Relaxed structures: P-3m1 PtS2(0001) on R-3m RbHoO2(0001)

2 cells of PtS2(0001) on 2 of RbHoO2(0001), with [11-20] along [11-20]; the film is strained by −3.1% and −3.1% in the plane and +4.5% along its normal. The learned potential PET-MAD placed the film on the substrate, for up to three pairs of terminations. DFT then relaxed up to 6 Å on each side of the interface, with the rest of the substrate held and the rest of the film rigid, and the same atoms of each slab alone.

The interface (6 Ho, 12 O, 10 Pt, 6 Rb and 20 S atoms), relaxed in r2SCAN+rVV10:
54
Lattice="-1.7228 2.9839 0 -5.1683 -2.9839 0 0 0 60.48" pbc="T T F"
Rb -3.575 -0.077 7.374
O -1.791 -1.031 9.213
O -5.129 -0.968 9.322
Ho -1.718 1 10.314
Ho -3.462 -1.996 10.46
O -0.039 -0.019 11.536
O -3.425 0.015 11.588
Rb -5.168 -0.995 13.637
Rb -1.723 -0.995 13.637
O -3.446 -1.989 15.737
O -1.723 0.995 15.737
Ho -3.446 0 16.874
Ho 0 0 16.874
O -5.168 -0.995 18.012
O -1.723 -0.995 18.012
Rb -3.446 -1.989 20.112
Rb -1.723 0.995 20.112
O -3.474 -0.02 22.15
O -6.861 0.013 22.204
Ho -3.441 1.988 23.27
Ho -5.183 -1.007 23.41
O -1.775 0.961 24.362
O -5.11 1.024 24.461
Rb -3.344 0.049 26.355
S -5.062 1.022 29.255
S -1.613 1.024 29.251
Pt -5.064 -0.968 30.558
Pt -3.339 2.017 30.557
S -6.788 0.025 31.841
S -3.341 0.026 31.84
S -5.076 1.013 34.672
S -1.63 1.013 34.672
Pt -5.077 -0.975 35.963
Pt -3.354 2.009 35.963
S -6.801 0.02 37.256
S -3.356 0.02 37.256
S -5.076 1.013 39.997
S -1.63 1.013 39.997
Pt -5.077 -0.975 41.289
Pt -3.354 2.009 41.289
S -6.801 0.02 42.581
S -3.356 0.02 42.581
S -5.076 1.013 45.323
S -1.63 1.013 45.323
Pt -5.077 -0.975 46.614
Pt -3.354 2.009 46.614
S -6.801 0.02 47.907
S -3.356 0.02 47.907
S -5.068 1.012 50.627
S -1.623 1.012 50.627
Pt -5.067 -0.978 51.907
Pt -3.344 2.006 51.907
S -6.791 0.017 53.21
S -3.346 0.017 53.21

The slab of R-3m RbHoO2(0001) alone (6 Ho, 12 O and 6 Rb atoms), relaxed in r2SCAN+rVV10:
24
Lattice="-1.7228 2.9839 0 -5.1683 -2.9839 0 0 0 32" pbc="T T F"
Rb -3.575 -0.077 6.5
O -1.791 -1.031 8.34
O -5.129 -0.968 8.448
Ho -1.718 1 9.441
Ho -3.462 -1.996 9.586
O -3.425 0.015 10.714
O -0.039 -0.019 10.662
Rb -5.168 -0.995 12.763
Rb -1.723 -0.995 12.763
O -3.446 -1.989 14.863
O -1.723 0.995 14.863
Ho -3.446 0 16.001
Ho 0 0 16.001
O -5.168 -0.995 17.138
O -1.723 -0.995 17.138
Rb -3.446 -1.989 19.238
Rb -1.723 0.995 19.238
O -3.473 -0.02 21.312
O -6.853 0.018 21.366
Ho -3.431 1.992 22.4
Ho -5.181 -1.007 22.55
O -1.769 0.963 23.54
O -5.098 1.03 23.656
Rb -3.323 0.065 25.419

The strained slab of P-3m1 PtS2(0001) alone (10 Pt and 20 S atoms), relaxed in r2SCAN+rVV10:
30
Lattice="-1.7228 2.9839 0 -5.1683 -2.9839 0 0 0 38.4" pbc="T T F"
S -5.069 1.007 7.282
S -1.622 1.007 7.282
Pt -5.069 -0.983 8.584
Pt -3.346 2 8.584
S -6.792 0.012 9.863
S -3.345 0.012 9.863
S -5.069 1.013 12.58
S -1.624 1.013 12.58
Pt -5.07 -0.974 13.871
Pt -3.347 2.01 13.871
S -6.795 0.02 15.164
S -3.349 0.02 15.164
S -5.069 1.013 17.905
S -1.624 1.013 17.905
Pt -5.07 -0.974 19.197
Pt -3.347 2.01 19.197
S -6.795 0.02 20.489
S -3.349 0.02 20.489
S -5.069 1.013 23.231
S -1.624 1.013 23.231
Pt -5.07 -0.974 24.522
Pt -3.347 2.01 24.522
S -6.795 0.02 25.815
S -3.349 0.02 25.815
S -5.062 1.012 28.535
S -1.616 1.012 28.535
Pt -5.06 -0.977 29.815
Pt -3.338 2.006 29.815
S -6.785 0.018 31.118
S -3.339 0.018 31.118
